Relaxed structures from a DFT study of Rh (Fm-3m); in biaxial tension in (100)

They can include metastable forms, forms that only their symmetry keeps from distorting, and reference structures, such as a clean host or a free molecule. Many lattices were held, and may come from another functional.

The crystal (Rh), relaxed in r2SCAN with its biaxial tensile strain held at 0.8% and its other strains free:
{"group": "I4/mmm", "cell": {"a": 2.709, "c": 3.774}, "sites": [["Rh", "2a", 0, 0, 0]]}

The crystal (Rh), relaxed in r2SCAN with its biaxial tensile strain held at 2% and its other strains free:
{"group": "I4/mmm", "cell": {"a": 2.741, "c": 3.734}, "sites": [["Rh", "2a", 0, 0, 0]]}

The crystal (Rh), relaxed in r2SCAN with its biaxial tensile strain held at 4% and its other strains free:
{"group": "I4/mmm", "cell": {"a": 2.795, "c": 3.667}, "sites": [["Rh", "2a", 0, 0, 0]]}

The crystal (Rh), relaxed in r2SCAN with its biaxial tensile strain held at 6% and its other strains free:
{"group": "I4/mmm", "cell": {"a": 2.848, "c": 3.597}, "sites": [["Rh", "2a", 0, 0, 0]]}

The crystal (Rh), relaxed in r2SCAN with its biaxial tensile strain held at 8% and its other strains free:
{"group": "I4/mmm", "cell": {"a": 2.902, "c": 3.52}, "sites": [["Rh", "2a", 0, 0, 0]]}

The crystal (Rh), relaxed in r2SCAN with its biaxial tensile strain held at 10% and its other strains free:
{"group": "I4/mmm", "cell": {"a": 2.956, "c": 3.426}, "sites": [["Rh", "2a", 0, 0, 0]]}

The crystal (Rh), relaxed in r2SCAN with its biaxial tensile strain held at 12% and its other strains free:
{"group": "I4/mmm", "cell": {"a": 3.01, "c": 3.278}, "sites": [["Rh", "2a", 0, 0, 0]]}

The crystal (Rh), relaxed in r2SCAN with its biaxial tensile strain held at 11% and its other strains free:
{"group": "I4/mmm", "cell": {"a": 2.983, "c": 3.363}, "sites": [["Rh", "2a", 0, 0, 0]]}

The crystal (Rh), relaxed in r2SCAN with its biaxial tensile strain held at 10.5% and its other strains free:
{"group": "I4/mmm", "cell": {"a": 2.969, "c": 3.395}, "sites": [["Rh", "2a", 0, 0, 0]]}

The crystal (Rh), relaxed in r2SCAN with its biaxial tensile strain held at 9.27% and its other strains free:
{"group": "I4/mmm", "cell": {"a": 2.936, "c": 3.462}, "sites": [["Rh", "2a", 0, 0, 0]]}

The crystal (Rh), relaxed in PBEsol with its biaxial tensile strain held at 0.8% and its other strains free:
{"group": "I4/mmm", "cell": {"a": 2.694, "c": 3.754}, "sites": [["Rh", "2a", 0, 0, 0]]}

The crystal (Rh), relaxed in PBEsol with its biaxial tensile strain held at 2% and its other strains free:
{"group": "I4/mmm", "cell": {"a": 2.727, "c": 3.715}, "sites": [["Rh", "2a", 0, 0, 0]]}

The crystal (Rh), relaxed in PBEsol with its biaxial tensile strain held at 4% and its other strains free:
{"group": "I4/mmm", "cell": {"a": 2.78, "c": 3.649}, "sites": [["Rh", "2a", 0, 0, 0]]}

The crystal (Rh), relaxed in PBEsol with its biaxial tensile strain held at 6% and its other strains free:
{"group": "I4/mmm", "cell": {"a": 2.833, "c": 3.579}, "sites": [["Rh", "2a", 0, 0, 0]]}

The crystal (Rh), relaxed in PBEsol with its biaxial tensile strain held at 8% and its other strains free:
{"group": "I4/mmm", "cell": {"a": 2.887, "c": 3.503}, "sites": [["Rh", "2a", 0, 0, 0]]}

The crystal (Rh), relaxed in PBEsol with its biaxial tensile strain held at 12% and its other strains free:
{"group": "I4/mmm", "cell": {"a": 2.994, "c": 3.267}, "sites": [["Rh", "2a", 0, 0, 0]]}

The crystal (Rh), relaxed in PBEsol with its biaxial tensile strain held at 11% and its other strains free:
{"group": "I4/mmm", "cell": {"a": 2.967, "c": 3.353}, "sites": [["Rh", "2a", 0, 0, 0]]}

The crystal (Rh), relaxed in PBEsol with its biaxial tensile strain held at 10.5% and its other strains free:
{"group": "I4/mmm", "cell": {"a": 2.954, "c": 3.384}, "sites": [["Rh", "2a", 0, 0, 0]]}

The crystal (Rh), relaxed in PBEsol with its biaxial tensile strain held at 9.48% and its other strains free:
{"group": "I4/mmm", "cell": {"a": 2.926, "c": 3.438}, "sites": [["Rh", "2a", 0, 0, 0]]}

The crystal (Rh), relaxed in PBEsol with its biaxial tensile strain held at 10% and its other strains free:
{"group": "I4/mmm", "cell": {"a": 2.94, "c": 3.412}, "sites": [["Rh", "2a", 0, 0, 0]]}

The crystal (Rh), relaxed in RPBE with its biaxial tensile strain held at 0.8% and its other strains free:
{"group": "I4/mmm", "cell": {"a": 2.747, "c": 3.827}, "sites": [["Rh", "2a", 0, 0, 0]]}

The crystal (Rh), relaxed in RPBE with its biaxial tensile strain held at 2% and its other strains free:
{"group": "I4/mmm", "cell": {"a": 2.779, "c": 3.788}, "sites": [["Rh", "2a", 0, 0, 0]]}

The crystal (Rh), relaxed in RPBE with its biaxial tensile strain held at 4% and its other strains free:
{"group": "I4/mmm", "cell": {"a": 2.834, "c": 3.722}, "sites": [["Rh", "2a", 0, 0, 0]]}

The crystal (Rh), relaxed in RPBE with its biaxial tensile strain held at 6% and its other strains free:
{"group": "I4/mmm", "cell": {"a": 2.888, "c": 3.654}, "sites": [["Rh", "2a", 0, 0, 0]]}

The crystal (Rh), relaxed in RPBE with its biaxial tensile strain held at 8% and its other strains free:
{"group": "I4/mmm", "cell": {"a": 2.943, "c": 3.578}, "sites": [["Rh", "2a", 0, 0, 0]]}

The crystal (Rh), relaxed in RPBE with its biaxial tensile strain held at 10% and its other strains free:
{"group": "I4/mmm", "cell": {"a": 2.997, "c": 3.486}, "sites": [["Rh", "2a", 0, 0, 0]]}

The crystal (Rh), relaxed in RPBE with its biaxial tensile strain held at 12% and its other strains free:
{"group": "I4/mmm", "cell": {"a": 3.052, "c": 3.342}, "sites": [["Rh", "2a", 0, 0, 0]]}

The crystal (Rh), relaxed in RPBE with its biaxial tensile strain held at 11% and its other strains free:
{"group": "I4/mmm", "cell": {"a": 3.024, "c": 3.426}, "sites": [["Rh", "2a", 0, 0, 0]]}

The crystal (Rh), relaxed in RPBE with its biaxial tensile strain held at 10.5% and its other strains free:
{"group": "I4/mmm", "cell": {"a": 3.011, "c": 3.457}, "sites": [["Rh", "2a", 0, 0, 0]]}

The crystal (Rh), relaxed in RPBE with its biaxial tensile strain held at 9.43% and its other strains free:
{"group": "I4/mmm", "cell": {"a": 2.982, "c": 3.514}, "sites": [["Rh", "2a", 0, 0, 0]]}
